Relaxed point defects in NiSi (Pmmn)

Each is one defect in a periodic cell, named by the atoms that it adds and removes. Nearby atoms may have rearranged, and its site needn't be the most stable one. Unless it was free, the lattice is the bulk crystal's, which may come from another functional.

One interstitial C atom (CNi24Si24), relaxed in r2SCAN with the lattice free:
49
Lattice="10.0442 0 -0.0345 6.6781 -5.8977 4.6499 -6.6781 -5.8976 -4.65" pbc="T T T"
Ni -2.411 -5.343 -3.986
Ni 0.774 -5.242 -3.972
Ni 4.137 -5.071 -3.94
Si -0.812 -6.759 -3.078
Si -4.223 -6.656 -3.075
Si 2.527 -6.608 -3.077
C 4.83 -3.688 -2.473
Si 0.843 -8.166 -1.603
Si 4.195 -8.093 -1.65
Si 7.49 -8.113 -1.649
Si 0.792 -5.232 -1.622
Si 4.075 -5.16 -1.579
Si 7.618 -5.22 -1.639
Si 4.075 -2.216 -1.579
Si 7.618 -2.155 -1.639
Si 0.792 -2.144 -1.622
Ni -0.902 -9.586 -0.754
Ni 2.587 -9.586 -0.794
Ni 5.838 -9.586 -0.77
Ni 5.845 -6.542 -0.812
Ni -0.809 -3.688 -0.767
Ni 6.029 -3.688 -0.751
Ni -0.834 -6.707 -0.74
Ni 2.456 -6.678 -0.736
Ni 2.34 -3.688 -0.744
Ni 10.815 -8.203 0.71
Ni 7.452 -8.032 0.678
Ni 4.267 -7.931 0.664
Ni 7.576 -5.169 0.702
Ni 10.831 -5.183 0.681
Ni 4.131 -5.141 0.704
Ni 4.131 -2.235 0.704
Ni 7.576 -2.207 0.702
Ni 10.831 -2.193 0.681
Si 3.06 -9.586 1.425
Si 5.884 -9.586 1.547
Si 8.982 -9.586 1.538
Si 5.843 -3.688 1.543
Si 9.204 -3.688 1.542
Si 9.205 -6.665 1.573
Si 2.455 -6.618 1.575
Si 5.866 -6.514 1.572
Si 2.466 -3.688 1.566
Si 10.873 -5.181 3
Si 14.168 -5.16 3.001
Si 7.521 -5.108 3.047
Ni 12.523 -6.732 3.838
Ni 5.844 -6.567 3.91
Ni 9.134 -6.595 3.914
